Relaxed structures: ZrAgAl

In ZrAgAl, one Al atom in 12 was replaced by Zn or Hg. All runs used one cell of 36 atoms, in which the atoms and the lattice relaxed.

ZrAgAl (P63/mmc), relaxed in HSE06:
{"group": "P6_3/mmc", "cell": {"a": 4.519, "c": 6.349}, "sites": [["Ag", "2c", "1/3", "2/3", 0.25], ["Al", "2d", "1/3", "2/3", 0.75], ["Zr", "2a", 0, 0, 0]]}

Zn substituting for Al in ZrAgAl (P63/mmc), 1 in 12, relaxed in r2SCAN:
{"group": "P-62m", "cell": {"a": 7.894, "c": 12.359}, "sites": [["Ag", "2e", 0, 0, 0.238], ["Ag", "3f", 0, 0.667, 0], ["Ag", "3g", 0, 0.6663, 0.5], ["Ag", "4h", "1/3", "2/3", 0.2472], ["Al", "1a", 0, 0, 0], ["Al", "2c", "1/3", "2/3", 0], ["Al", "2d", "1/3", "2/3", 0.5], ["Al", "6i", 0, 0.6663, 0.2563], ["Zn", "1b", 0, 0, 0.5], ["Zr", "6i", 0, 0.3302, 0.3777], ["Zr", "6i", 0, 0.335, 0.1272]]}

Zn substituting for Al in ZrAgAl (P63/mmc), 1 in 12, relaxed in PBEsol:
{"group": "P-62m", "cell": {"a": 7.865, "c": 12.103}, "sites": [["Ag", "2e", 0, 0, 0.2591], ["Ag", "3f", 0, 0.3343, 0], ["Ag", "3g", 0, 0.3333, 0.5], ["Ag", "4h", "1/3", "2/3", 0.2514], ["Al", "1b", 0, 0, 0.5], ["Al", "2c", "1/3", "2/3", 0], ["Al", "2d", "1/3", "2/3", 0.5], ["Al", "6i", 0, 0.3341, 0.245], ["Zn", "1a", 0, 0, 0], ["Zr", "6i", 0, 0.6658, 0.3725], ["Zr", "6i", 0, 0.6706, 0.122]]}

Zn substituting for Al in ZrAgAl (P63/mmc), 1 in 12, relaxed in HSE06:
{"group": "P-62m", "cell": {"a": 7.889, "c": 12.441}, "sites": [["Ag", "2e", 0, 0, 0.2661], ["Ag", "3f", 0, 0.334, 0], ["Ag", "3g", 0, 0.3325, 0.5], ["Ag", "4h", "1/3", "2/3", 0.2573], ["Al", "1b", 0, 0, 0.5], ["Al", "2c", "1/3", "2/3", 0], ["Al", "2d", "1/3", "2/3", 0.5], ["Al", "6i", 0, 0.3333, 0.24], ["Zn", "1a", 0, 0, 0], ["Zr", "6i", 0, 0.6644, 0.3726], ["Zr", "6i", 0, 0.6689, 0.1224]]}

Hg substituting for Al in ZrAgAl (P63/mmc), 1 in 12, relaxed in r2SCAN:
{"group": "P-62m", "cell": {"a": 7.93, "c": 12.348}, "sites": [["Ag", "2e", 0, 0, 0.2633], ["Ag", "3f", 0, 0.3441, 0], ["Ag", "3g", 0, 0.3331, 0.5], ["Ag", "4h", "1/3", "2/3", 0.2531], ["Al", "1b", 0, 0, 0.5], ["Al", "2c", "1/3", "2/3", 0], ["Al", "2d", "1/3", "2/3", 0.5], ["Al", "6i", 0, 0.3341, 0.2457], ["Hg", "1a", 0, 0, 0], ["Zr", "6i", 0, 0.6651, 0.3734], ["Zr", "6i", 0, 0.6682, 0.1236]]}

Hg substituting for Al in ZrAgAl (P63/mmc), 1 in 12, relaxed in PBEsol:
{"group": "P-62m", "cell": {"a": 7.898, "c": 12.107}, "sites": [["Ag", "2e", 0, 0, 0.2397], ["Ag", "3f", 0, 0.6665, 0], ["Ag", "3g", 0, 0.6559, 0.5], ["Ag", "4h", "1/3", "2/3", 0.2486], ["Al", "1a", 0, 0, 0], ["Al", "2c", "1/3", "2/3", 0], ["Al", "2d", "1/3", "2/3", 0.5], ["Al", "6i", 0, 0.6656, 0.2528], ["Hg", "1b", 0, 0, 0.5], ["Zr", "6i", 0, 0.3308, 0.3766], ["Zr", "6i", 0, 0.3341, 0.1267]]}

Hg substituting for Al in ZrAgAl (P63/mmc), 1 in 12, relaxed in HSE06:
{"group": "P-62m", "cell": {"a": 7.924, "c": 12.426}, "sites": [["Ag", "2e", 0, 0, 0.2339], ["Ag", "3f", 0, 0.6671, 0], ["Ag", "3g", 0, 0.656, 0.5], ["Ag", "4h", "1/3", "2/3", 0.2426], ["Al", "1a", 0, 0, 0], ["Al", "2c", "1/3", "2/3", 0], ["Al", "2d", "1/3", "2/3", 0.5], ["Al", "6i", 0, 0.6659, 0.258], ["Hg", "1b", 0, 0, 0.5], ["Zr", "6i", 0, 0.3322, 0.3766], ["Zr", "6i", 0, 0.3351, 0.1269]]}
